Relaxed surfaces of CdZn4Te4Se (Imm2)

Miller indices refer to the conventional cell with roughly a = 4.4 Å, b = 21.8 Å, c = 6.2 Å. A slab's termination, or an adsorbate's site, needn't be the most stable one. Unless it was free, the lattice is the bulk crystal's, which may come from another functional.

A (010) slab (1 Cd, 1 Se, 4 Te and 4 Zn atoms), relaxed in r2SCAN+rVV10 with the first 2 atoms held:
10
Lattice="4.3038 0 0 0 6.0972 0 0 0 23.0677" pbc="T T F"
Te 0 1.731 11.468
Zn 2.152 3.236 11.6
Te 0 1.624 7.029
Zn 2.152 2.823 7.801
Zn 0 0.244 9.255
Te 2.152 4.807 9.455
Se 2.152 4.584 13.646
Cd 0 0.071 13.78
Zn 2.152 2.789 15.237
Te 0 1.655 16.098

A (100) slab (5 Cd, 5 Se, 20 Te and 20 Zn atoms), relaxed in r2SCAN+rVV10:
50
Lattice="6.0972 0 0 0 21.4171 0 0 0 22.9875" pbc="T T F"
Te 1.761 2.243 6.983
Te 1.768 6.523 7.002
Se 1.54 10.709 7.024
Te 1.768 14.895 7.002
Te 1.761 19.175 6.983
Cd 0.346 0 7.744
Zn 0.541 4.383 7.722
Zn 0.523 8.669 7.702
Zn 0.523 12.748 7.702
Zn 0.541 17.034 7.722
Zn 3.074 2.091 9.244
Zn 3.074 19.326 9.244
Se 4.394 0 9.345
Zn 3.1 6.382 9.262
Cd 2.92 10.709 9.271
Zn 3.1 15.035 9.262
Te 4.649 4.241 9.356
Te 4.662 8.51 9.362
Te 4.662 12.907 9.362
Te 4.649 17.176 9.356
Cd 5.951 0 11.494
Te 1.636 2.201 11.494
Zn 0.091 4.351 11.494
Te 1.647 6.487 11.494
Zn 0.092 8.642 11.494
Se 1.423 10.709 11.494
Zn 0.092 12.775 11.494
Te 1.647 14.93 11.494
Zn 0.091 17.066 11.494
Te 1.636 19.216 11.494
Se 4.394 0 13.642
Te 4.649 4.241 13.631
Te 4.662 8.51 13.626
Te 4.662 12.907 13.626
Te 4.649 17.176 13.631
Zn 3.074 2.091 13.743
Zn 3.1 6.382 13.726
Cd 2.92 10.709 13.716
Zn 3.1 15.035 13.726
Zn 3.074 19.326 13.743
Cd 0.346 0 15.244
Zn 0.541 4.383 15.265
Zn 0.523 8.669 15.285
Zn 0.523 12.748 15.285
Zn 0.541 17.034 15.265
Te 1.761 2.243 16.005
Te 1.768 6.523 15.986
Se 1.54 10.709 15.964
Te 1.768 14.895 15.986
Te 1.761 19.175 16.005

A (010) slab (1 Cd, 1 Se, 4 Te and 4 Zn atoms), relaxed in r2SCAN+rVV10:
10
Lattice="4.3038 0 0 0 6.0972 0 0 0 23.073" pbc="T T F"
Te 2.152 4.717 7.122
Zn 0 5.961 7.76
Te 0 1.867 9.353
Zn 2.152 3.395 9.396
Cd 0 0.107 11.537
Se 2.152 4.638 11.537
Te 0 1.867 13.72
Zn 2.152 3.395 13.677
Zn 0 5.961 15.313
Te 2.152 4.717 15.951

A (152) slab (5 Cd, 5 Se, 20 Te and 20 Zn atoms), relaxed in r2SCAN+rVV10 with the first 10 atoms held:
50
Lattice="10.5482 0 0 3.5058 12.3836 0 0 0 23.1824" pbc="T T F"
Se 7.895 0.012 11.492
Cd 10.546 0.002 11.51
Zn 7.138 2.341 11.61
Te 11.542 4.819 11.629
Zn 10.658 7.294 11.622
Te 4.506 9.768 11.627
Te 4.512 2.447 11.69
Zn 3.628 4.926 11.686
Te 8.024 7.395 11.687
Zn 7.132 9.89 11.679
Se 4.279 2.469 7.053
Te 11.463 12.1 7.114
Te 11.457 4.807 7.152
Te 7.939 7.225 7.163
Te 4.433 9.803 7.186
Cd 6.74 2.11 7.737
Zn 3.376 4.518 7.836
Zn 10.401 7.037 7.898
Zn 6.886 9.453 7.873
Zn 13.916 12.052 7.891
Cd 3.519 1.295 9.285
Se 0.859 1.281 9.352
Zn 10.676 3.646 9.368
Zn 3.65 8.607 9.386
Zn 10.694 11.169 9.442
Te 4.521 6.117 9.506
Zn 7.171 6.206 9.46
Te 11.555 8.649 9.546
Te 8.046 11.064 9.503
Te 8.045 3.719 9.56
Se 7.921 11.182 13.624
Te 11.553 8.551 13.75
Zn 3.663 1.139 13.844
Te 1.016 1.204 13.828
Te 8.052 3.619 13.751
Te 4.533 6.161 13.831
Cd 10.583 11.202 13.762
Zn 10.696 3.693 13.905
Zn 7.186 6.12 13.882
Zn 3.638 8.66 13.899
Cd 6.809 9.551 15.32
Zn 6.915 2.055 15.442
Zn 3.383 4.478 15.418
Zn 10.417 6.978 15.433
Zn 13.891 11.897 15.377
Se 4.301 9.791 15.937
Te 4.437 2.227 16.112
Te 11.481 4.758 16.168
Te 7.961 7.191 16.156
Te 11.481 12.234 16.216

A (110) slab (6 Cd, 6 Se, 24 Te and 24 Zn atoms), relaxed in r2SCAN+rVV10 with the first 22 atoms held:
60
Lattice="11.3401 0 0 3.2782 11.7455 0 0 0 27.0383" pbc="T T F"
Te 3.256 3.625 11.409
Te 4.895 9.497 11.409
Zn 5.69 4.534 11.831
Zn 7.329 10.407 11.831
Te 7.296 2.497 12.252
Te 8.935 8.37 12.252
Zn 9.744 3.416 12.676
Zn 11.383 9.289 12.676
Se 11.349 1.61 13.085
Se 12.988 7.482 13.085
Zn 2.318 2.324 13.493
Zn 3.958 8.196 13.493
Te 3.936 0.27 13.917
Te 5.576 6.143 13.917
Zn 6.365 1.181 14.338
Zn 8.004 7.053 14.338
Te 9.615 5.015 14.76
Te 11.254 10.888 14.76
Cd 10.524 0.232 15.194
Cd 12.164 6.104 15.194
Te 2.439 3.853 15.629
Te 4.078 9.725 15.629
Te 3.846 3.531 6.926
Te 8.009 2.114 7.846
Te 9.876 7.921 7.865
Zn 6.052 3.798 8.035
Se 0.738 1.305 8.676
Se 2.442 7.048 8.679
Zn 8.879 10.018 8.653
Zn 10.242 2.771 8.915
Zn 2.763 2.59 8.977
Zn 12.105 8.662 9.037
Te 6.427 5.892 9.656
Zn 4.468 7.591 9.73
Te 4.611 0.223 9.763
Zn 7.144 1.023 10.056
Zn 8.855 6.832 10.098
Te 10.44 4.789 10.551
Te 12.087 10.717 10.579
Cd 0.1 0.092 10.883
Cd 1.682 5.88 10.942
Zn 4.852 4.85 16.119
Zn 6.472 10.689 16.115
Te 6.494 2.774 16.429
Te 8.123 8.589 16.481
Zn 8.951 3.649 16.938
Zn 10.591 9.612 16.964
Se 12.368 7.864 17.187
Zn 1.583 2.047 17.259
Se 10.527 1.796 17.364
Zn 5.547 0.955 17.988
Zn 3.531 8.545 17.985
Zn 7.118 6.766 18.055
Te 4.667 6.196 18.325
Te 3.09 0.327 18.357
Cd 10.723 6.536 18.466
Cd 13.062 11.503 18.98
Te 8.703 5.03 19.219
Te 10.34 10.991 19.156
Te 3.444 9.836 20.14
